Relaxed structures: Zr2Pd9Ge

One point defect at a time was put into Zr2Pd9Ge: Ge-on-Pd antisite (site 2 of 4); Zr-on-Pd antisite (site 4 of 4). The perfect cell has 24 atoms. Its lattice was held, and the atoms relaxed.

Zr2Pd9Ge (P4/mmm), relaxed in r2SCAN:
{"group": "P4/mmm", "cell": {"a": 3.973, "c": 11.853}, "sites": [["Ge", "1a", 0, 0, 0], ["Pd", "1c", 0.5, 0.5, 0], ["Pd", "2e", 0, 0.5, 0.5], ["Pd", "2h", 0.5, 0.5, 0.3305], ["Pd", "4i", 0, 0.5, 0.1626], ["Zr", "2g", 0, 0, 0.3299]]}

Zr2Pd9Ge (P4/mmm), relaxed in PBEsol:
{"group": "P4/mmm", "cell": {"a": 3.943, "c": 11.772}, "sites": [["Ge", "1a", 0, 0, 0], ["Pd", "1c", 0.5, 0.5, 0], ["Pd", "2e", 0, 0.5, 0.5], ["Pd", "2h", 0.5, 0.5, 0.3305], ["Pd", "4i", 0, 0.5, 0.1627], ["Zr", "2g", 0, 0, 0.3302]]}

A neutral Ge-on-Pd antisite (site 2 of 4) in Zr2Pd9Ge (P4/mmm), 24-atom cell, relaxed in r2SCAN:
{"group": "Fmmm", "cell": {"a": 7.946, "b": 7.946, "c": 23.707}, "sites": [["Ge", "4a", 0, 0, 0], ["Ge", "8d", 0.25, 0, 0.25], ["Pd", "4b", 0, 0, 0.5], ["Pd", "8c", 0, 0.25, 0.25], ["Pd", "8e", 0.25, 0.25, 0], ["Pd", "8i", 0, 0, 0.1686], ["Pd", "8i", 0, 0, 0.3311], ["Pd", "16j", 0.25, 0.25, 0.1686], ["Pd", "16m", 0, 0.2456, 0.0838], ["Zr", "16n", 0.2429, 0, 0.4124]]}

A neutral Ge-on-Pd antisite (site 2 of 4) in Zr2Pd9Ge (P4/mmm), 24-atom cell, relaxed in PBEsol:
{"group": "Fmmm", "cell": {"a": 7.887, "b": 7.887, "c": 23.544}, "sites": [["Ge", "4a", 0, 0, 0], ["Ge", "8d", 0.25, 0, 0.25], ["Pd", "4b", 0, 0, 0.5], ["Pd", "8c", 0, 0.25, 0.25], ["Pd", "8e", 0.25, 0.25, 0], ["Pd", "8i", 0, 0, 0.1686], ["Pd", "8i", 0, 0, 0.3311], ["Pd", "16j", 0.25, 0.25, 0.1687], ["Pd", "16m", 0, 0.2457, 0.0841], ["Zr", "16n", 0.2432, 0, 0.4126]]}

A neutral Zr-on-Pd antisite (site 4 of 4) in Zr2Pd9Ge (P4/mmm), 24-atom cell, relaxed in r2SCAN:
24
Lattice="-3.973 3.973 0 -3.973 -3.973 0 3.973 0 11.8535" pbc="T T T"
Zr -3.973 -1.986 1.593
Pd -5.959 0 1.959
Pd -1.986 0 1.959
Pd -3.973 1.986 2.083
Pd -2.109 -1.986 3.955
Zr 0 -0.092 4.004
Zr -3.973 0.092 4.004
Pd -1.864 1.986 3.955
Pd 0 -1.986 5.943
Pd -1.986 0 5.957
Pd 1.986 0 5.957
Pd 0 1.986 5.984
Pd -1.948 -1.986 7.929
Pd -2.025 1.986 7.929
Zr -3.973 0.009 7.975
Zr 0 -0.009 7.975
Pd 0 1.986 9.777
Pd -1.986 0 9.91
Pd 1.986 0 9.91
Pd 0 -1.986 10.013
Ge 0 0.15 11.741
Ge 0 3.823 11.741
Pd -1.809 1.986 11.848
Pd 1.809 1.986 11.848

A neutral Zr-on-Pd antisite (site 4 of 4) in Zr2Pd9Ge (P4/mmm), 24-atom cell, relaxed in PBEsol:
24
Lattice="-3.9433 3.9433 0 -3.9433 -3.9433 0 3.9433 0 11.7719" pbc="T T T"
Zr -3.943 -1.972 1.611
Pd -5.915 0 1.94
Pd -1.972 0 1.94
Pd -3.943 1.972 2.052
Pd -2.076 -1.972 3.93
Pd -1.867 1.972 3.93
Zr 0 -0.084 3.973
Zr -3.943 0.084 3.973
Pd 0 -1.972 5.904
Pd -1.972 0 5.915
Pd 1.972 0 5.915
Pd 0 1.972 5.935
Pd -1.938 -1.972 7.876
Zr -3.943 0.009 7.914
Zr 0 -0.009 7.914
Pd -2.005 1.972 7.876
Pd 0 1.972 9.719
Pd -1.972 0 9.844
Pd 1.972 0 9.844
Pd 0 -1.972 9.943
Ge 0 0.142 11.665
Ge 0 3.801 11.665
Pd -1.81 1.972 11.765
Pd 1.81 1.972 11.765
